Relaxed structures: F-43m AlAs(110) on Pnma Ca3SiO(100)

3 cells of AlAs(110) on 1 of Ca3SiO(100), with [1-1-2] along [001]; the film is strained by −4.2% and −4.5% in the plane and +2.9% along its normal. The learned potential PET-MAD placed the film on the substrate, for up to three pairs of terminations. DFT then relaxed up to 6 Å on each side of the interface, with the rest of the substrate held and the rest of the film rigid, and the same atoms of each slab alone.

The interface (27 Al, 27 As, 42 Ca, 14 O and 14 Si atoms), relaxed in r2SCAN+rVV10:
124
Lattice="6.652 0 0 0 9.3745 0 0 0 53.76" pbc="T T F"
Ca 5.628 0.009 6.521
Ca 0.983 4.698 6.505
Ca 3.203 2.325 7.674
O 2.995 4.676 7.669
Ca 3.449 6.996 7.678
O 3.622 9.363 7.688
Si 0.02 2.321 7.933
Si 6.605 7.003 7.93
Ca 5.02 4.564 9.25
Ca 1.603 9.251 9.191
Ca 1.727 4.808 9.543
Ca 4.888 0.121 9.581
Si 3.318 7.051 11.047
Ca 0.203 2.337 11.066
Si 3.336 2.372 11.074
O 6.641 4.684 11.083
Ca 6.446 7.028 11.068
O 0.016 9.372 11.08
Ca 5.033 0.155 12.745
Ca 5.033 4.532 12.745
Ca 1.707 4.842 12.656
Ca 1.707 9.219 12.656
Si 0.003 7.031 14.342
O 3.326 0 14.359
Ca 3.108 2.344 14.356
Si 6.649 2.344 14.375
O 3.326 4.687 14.359
Ca 3.544 7.031 14.362
Ca 1.619 4.842 15.972
Ca 1.619 9.219 15.972
Ca 4.945 0.155 16.061
Ca 4.945 4.532 16.061
O 0 0 17.675
Ca 0.218 2.344 17.672
Si 3.329 2.344 17.691
O 0 4.687 17.675
Si 3.323 7.031 17.658
Ca 6.434 7.031 17.678
Ca 1.707 4.842 19.288
Ca 1.707 9.219 19.288
Ca 5.033 0.155 19.377
Ca 5.033 4.532 19.377
O 3.326 0 20.991
Ca 3.108 2.344 20.988
Si 6.649 2.344 21.007
O 3.326 4.687 20.991
Si 0.003 7.031 20.974
Ca 3.544 7.031 20.994
Ca 1.619 4.842 22.604
Ca 1.619 9.219 22.604
Ca 4.945 0.155 22.693
Ca 4.945 4.532 22.693
Si 3.363 7.009 24.232
Ca 6.452 7.013 24.153
O 6.635 0.022 24.262
Si 3.342 2.343 24.333
Ca 0.175 2.365 24.328
O 0.021 4.672 24.288
Ca 1.816 9.221 25.696
Ca 5.036 0.088 26.111
Ca 5.11 4.654 26.106
Ca 1.786 4.808 26.052
Si 0.11 7.143 27.031
O 3.075 9.322 27.488
Ca 3.22 2.268 27.592
O 3.479 4.731 27.625
Si 6.601 2.422 27.672
Ca 3.486 7.097 27.824
Ca 1.085 9.359 28.884
Al 0.074 6.34 29.166
Ca 4.283 4.419 29.744
Al 0.63 2.726 30.121
As 5.364 8.015 30.294
As 2.96 1.852 30.526
As 1.36 4.966 30.516
Al 3.486 9.033 31.23
As 6.29 1.84 32.379
Al 6.23 8.792 32.536
As 4.294 5.004 32.569
Al 4.007 2.624 32.683
Al 1.991 5.599 32.742
As 1.871 8.012 32.658
Al 0.66 2.488 34.586
As 2.959 1.788 34.697
As 0.79 4.881 34.711
Al 5.178 5.636 34.685
As 5.246 8.047 34.656
Al 2.961 8.782 34.717
As 6.326 1.783 36.745
Al 4.056 2.524 36.745
As 4.109 4.908 36.745
Al 1.838 5.649 36.745
As 1.891 8.033 36.745
Al 6.273 8.773 36.745
As 3 1.783 38.806
Al 0.73 2.524 38.807
As 0.783 4.908 38.806
Al 5.164 5.649 38.807
As 5.218 8.033 38.806
Al 2.947 8.773 38.807
As 6.326 1.783 40.868
Al 4.056 2.524 40.868
As 4.109 4.908 40.868
Al 1.838 5.649 40.868
As 1.891 8.033 40.868
Al 6.273 8.773 40.868
Al 0.749 2.538 42.895
Al 5.183 5.663 42.895
Al 2.966 8.788 42.895
As 3.027 1.804 42.955
As 0.81 4.929 42.955
As 5.245 8.054 42.955
As 6.322 1.787 44.936
As 4.105 4.912 44.936
As 1.887 8.037 44.936
Al 4.039 2.518 45.099
Al 1.821 5.643 45.099
Al 6.256 8.768 45.099
Al 1.101 2.792 46.576
Al 5.535 5.917 46.576
Al 3.318 9.042 46.576
As 3.173 1.913 47.313
As 0.956 5.038 47.313
As 5.39 8.162 47.313

The strained slab of F-43m AlAs(110) alone (27 Al and 27 As atoms), relaxed in r2SCAN+rVV10:
54
Lattice="6.652 0 0 0 9.3745 0 0 0 30.24" pbc="T T F"
As 3.18 1.897 6.596
As 0.963 5.022 6.596
As 5.397 8.147 6.596
Al 1.091 2.765 7.311
Al 5.526 5.89 7.311
Al 3.308 9.015 7.311
Al 4.045 2.503 8.819
Al 1.827 5.628 8.819
Al 6.262 8.753 8.819
As 6.33 1.774 8.971
As 4.113 4.899 8.971
As 1.895 8.023 8.971
As 3.034 1.796 10.96
Al 0.752 2.527 11.022
As 0.817 4.921 10.96
Al 5.186 5.652 11.022
As 5.252 8.046 10.96
Al 2.969 8.776 11.022
As 6.331 1.779 13.056
Al 4.061 2.52 13.056
As 4.114 4.904 13.056
Al 1.843 5.644 13.056
As 1.897 8.029 13.056
Al 6.278 8.769 13.056
As 3.005 1.779 15.117
Al 0.735 2.52 15.118
As 0.788 4.904 15.117
Al 5.17 5.644 15.118
As 5.223 8.029 15.117
Al 2.952 8.769 15.118
As 6.331 1.779 17.179
Al 4.061 2.52 17.179
As 4.114 4.904 17.179
Al 1.843 5.644 17.179
As 1.897 8.029 17.179
Al 6.278 8.769 17.179
Al 0.754 2.534 19.205
Al 5.189 5.659 19.205
Al 2.971 8.784 19.205
As 3.032 1.8 19.266
As 0.815 4.925 19.266
As 5.25 8.05 19.266
As 6.327 1.783 21.247
As 4.11 4.908 21.247
As 1.893 8.033 21.247
Al 4.044 2.514 21.41
Al 1.827 5.639 21.41
Al 6.261 8.763 21.41
Al 1.106 2.788 22.887
Al 5.541 5.913 22.887
Al 3.323 9.038 22.887
As 3.178 1.909 23.624
As 0.961 5.034 23.624
As 5.396 8.158 23.624

The interface (27 Al, 27 As, 42 Ca, 14 O and 14 Si atoms), relaxed in r2SCAN+rVV10:
124
Lattice="6.652 0 0 0 9.3745 0 0 0 56" pbc="T T F"
Ca 5.477 0.033 7.432
Ca 5.481 4.658 7.433
O 3.501 0.025 8.638
Ca 3.089 2.345 8.559
O 3.502 4.664 8.638
Ca 3.345 7.03 8.674
Si 6.503 7.036 8.819
Si 6.562 2.344 8.874
Ca 1.514 4.781 10.088
Ca 1.516 9.281 10.087
Ca 4.82 0.141 10.517
Ca 4.82 4.543 10.516
O 6.646 0.004 11.993
Ca 0.231 2.344 11.995
Si 3.294 2.345 12.032
O 6.646 4.683 11.993
Si 3.283 7.032 11.958
Ca 6.483 7.031 11.966
Ca 1.707 4.842 13.573
Ca 1.707 9.219 13.573
Ca 5.033 0.155 13.662
Ca 5.033 4.532 13.662
O 3.326 0 15.275
Ca 3.108 2.344 15.272
Si 6.649 2.344 15.292
O 3.326 4.687 15.275
Si 0.003 7.031 15.259
Ca 3.544 7.031 15.278
Ca 1.619 4.842 16.889
Ca 1.619 9.219 16.889
Ca 4.945 0.155 16.978
Ca 4.945 4.532 16.978
O 0 0 18.591
Ca 0.218 2.344 18.588
Si 3.329 2.344 18.608
O 0 4.687 18.591
Si 3.323 7.031 18.575
Ca 6.434 7.031 18.594
Ca 1.707 4.842 20.205
Ca 1.707 9.219 20.205
Ca 5.033 0.155 20.294
Ca 5.033 4.532 20.294
O 3.326 0 21.907
Ca 3.108 2.344 21.905
Si 6.649 2.344 21.924
O 3.326 4.687 21.907
Si 0.003 7.031 21.891
Ca 3.544 7.031 21.91
Ca 1.619 4.842 23.521
Ca 1.619 9.219 23.521
Ca 4.945 0.155 23.61
Ca 4.945 4.532 23.61
Si 3.32 7.041 25.137
O 6.642 0.033 25.193
Ca 0.149 2.346 25.204
Si 3.362 2.36 25.248
O 0.005 4.677 25.235
Ca 6.428 7.046 25.201
Ca 1.895 4.795 26.662
Ca 1.793 9.285 26.748
Ca 5.067 0.111 27.074
Ca 5.114 4.615 27.112
Si 0.036 7.175 28.23
O 3.216 4.737 28.483
O 3.201 9.352 28.46
Si 0.152 2.317 28.561
Ca 3.642 7.056 28.695
Ca 3.374 2.348 28.781
Ca 1.226 5.003 29.672
Ca 1.439 9.242 29.992
Al 6.191 2.274 30.98
As 4.113 1.123 31.556
As 2.429 7.132 31.696
Al 4.677 8.12 31.8
As 6.268 4.503 31.873
Al 1.77 5.085 32.698
As 0.933 1.131 33.513
Al 3.271 1.651 33.796
Al 1.274 8.133 33.779
As 5.627 7.384 33.92
As 3.297 4.043 34.123
Al 5.479 5 34.055
Al 0.073 1.702 35.804
As 4.394 1.08 35.914
As 2.219 7.344 35.91
As 6.615 4.116 35.993
Al 4.499 8.086 35.968
Al 2.191 4.951 36.056
As 1.092 1.052 38.013
Al 3.363 1.792 38.013
As 3.309 4.176 38.013
Al 5.58 4.917 38.013
As 5.527 7.301 38.013
Al 1.145 8.042 38.013
As 4.418 1.052 40.075
Al 0.037 1.792 40.075
As 6.635 4.176 40.075
Al 2.254 4.917 40.075
As 2.201 7.301 40.075
Al 4.471 8.042 40.075
As 1.092 1.052 42.136
Al 3.363 1.792 42.137
As 3.309 4.176 42.136
Al 5.58 4.917 42.137
As 5.527 7.301 42.136
Al 1.145 8.042 42.137
As 4.391 1.073 44.223
Al 0.017 1.807 44.163
As 6.608 4.198 44.223
Al 2.235 4.931 44.163
As 2.174 7.323 44.223
Al 4.452 8.056 44.163
As 1.096 1.055 46.204
As 3.313 4.18 46.204
As 5.531 7.305 46.204
Al 3.38 1.786 46.367
Al 5.597 4.911 46.367
Al 1.162 8.036 46.367
Al 6.317 2.061 47.844
Al 1.883 5.186 47.844
Al 4.1 8.31 47.844
As 4.245 1.181 48.582
As 6.462 4.306 48.582
As 2.028 7.431 48.582

The interface (27 Al, 27 As, 42 Ca, 14 O and 14 Si atoms), relaxed in r2SCAN+rVV10:
124
Lattice="6.652 0 0 0 9.3745 0 0 0 56" pbc="T T F"
Ca 1.133 4.714 7.418
Ca 1.132 9.354 7.418
Ca 3.561 7.03 8.522
Ca 3.322 2.344 8.631
O 3.124 4.708 8.608
O 3.124 9.35 8.608
Si 0.129 2.345 8.825
Si 0.075 7.033 8.861
Ca 5.101 0.086 10.128
Ca 5.102 4.599 10.128
Ca 1.805 4.823 10.469
Ca 1.804 9.234 10.469
Ca 0.161 2.344 11.959
Si 3.381 2.345 11.966
O 0.014 4.689 11.989
Si 3.365 7.034 11.996
Ca 6.421 7.03 11.993
O 0.014 9.372 11.989
Ca 1.707 4.842 13.569
Ca 1.707 9.219 13.569
Ca 5.033 0.155 13.658
Ca 5.033 4.532 13.658
O 3.326 0 15.271
Ca 3.108 2.344 15.268
Si 6.649 2.344 15.288
O 3.326 4.687 15.271
Si 0.003 7.031 15.255
Ca 3.544 7.031 15.274
Ca 1.619 4.842 16.885
Ca 1.619 9.219 16.885
Ca 4.945 0.155 16.974
Ca 4.945 4.532 16.974
O 0 0 18.587
Ca 0.218 2.344 18.585
Si 3.329 2.344 18.604
O 0 4.687 18.587
Si 3.323 7.031 18.571
Ca 6.434 7.031 18.59
Ca 1.707 4.842 20.201
Ca 1.707 9.219 20.201
Ca 5.033 0.155 20.29
Ca 5.033 4.532 20.29
O 3.326 0 21.904
Ca 3.108 2.344 21.901
Si 6.649 2.344 21.92
O 3.326 4.687 21.904
Si 0.003 7.031 21.887
Ca 3.544 7.031 21.906
Ca 1.619 4.842 23.517
Ca 1.619 9.219 23.517
Ca 4.945 0.155 23.606
Ca 4.945 4.532 23.606
Ca 0.223 2.36 25.197
Si 3.319 2.353 25.171
O 6.651 4.721 25.188
Ca 6.515 7.034 25.204
Si 3.279 7.051 25.228
O 6.635 9.364 25.23
Ca 4.781 0.097 26.698
Ca 4.893 4.608 26.792
Ca 1.621 4.792 27.029
Ca 1.566 9.311 27.072
Si 6.628 2.497 28.246
O 3.44 0.046 28.492
O 3.455 4.671 28.471
Si 6.503 7.008 28.538
Ca 3.011 2.369 28.7
Ca 3.265 7.035 28.794
Ca 5.435 0.323 29.682
Ca 5.203 4.554 30.025
Al 0.467 6.97 30.941
As 2.511 5.788 31.562
As 4.19 2.429 31.702
Al 1.932 3.405 31.788
As 0.346 9.168 31.897
Al 4.836 0.376 32.7
As 5.68 5.794 33.529
Al 5.343 3.424 33.795
Al 3.344 6.313 33.81
As 0.993 2.678 33.922
Al 1.14 0.293 34.075
As 3.32 8.707 34.135
Al 6.539 6.363 35.816
As 4.396 2.632 35.924
As 2.219 5.744 35.926
Al 2.116 3.376 35.977
As 0.001 8.779 36.006
Al 4.426 0.24 36.069
Al 1.035 0.206 38.025
As 1.089 2.59 38.025
Al 5.47 3.331 38.025
As 5.523 5.715 38.025
Al 3.253 6.456 38.025
As 3.306 8.84 38.025
Al 4.361 0.206 40.087
As 4.415 2.59 40.087
Al 2.144 3.331 40.087
As 2.197 5.715 40.087
Al 6.579 6.456 40.087
As 6.632 8.84 40.087
Al 1.035 0.206 42.148
As 1.089 2.59 42.148
Al 5.47 3.331 42.148
As 5.523 5.715 42.148
Al 3.253 6.456 42.148
As 3.306 8.84 42.148
Al 4.38 0.221 44.175
As 4.442 2.612 44.235
Al 2.163 3.345 44.175
As 2.224 5.737 44.235
Al 6.598 6.47 44.175
As 0.007 8.861 44.235
As 1.085 2.594 46.216
As 5.519 5.719 46.216
As 3.302 8.844 46.216
Al 1.018 0.2 46.379
Al 5.453 3.325 46.379
Al 3.236 6.45 46.379
Al 4.733 0.475 47.856
Al 2.515 3.599 47.856
Al 0.298 6.724 47.856
As 4.588 2.72 48.594
As 2.37 5.845 48.594
As 0.153 8.97 48.594
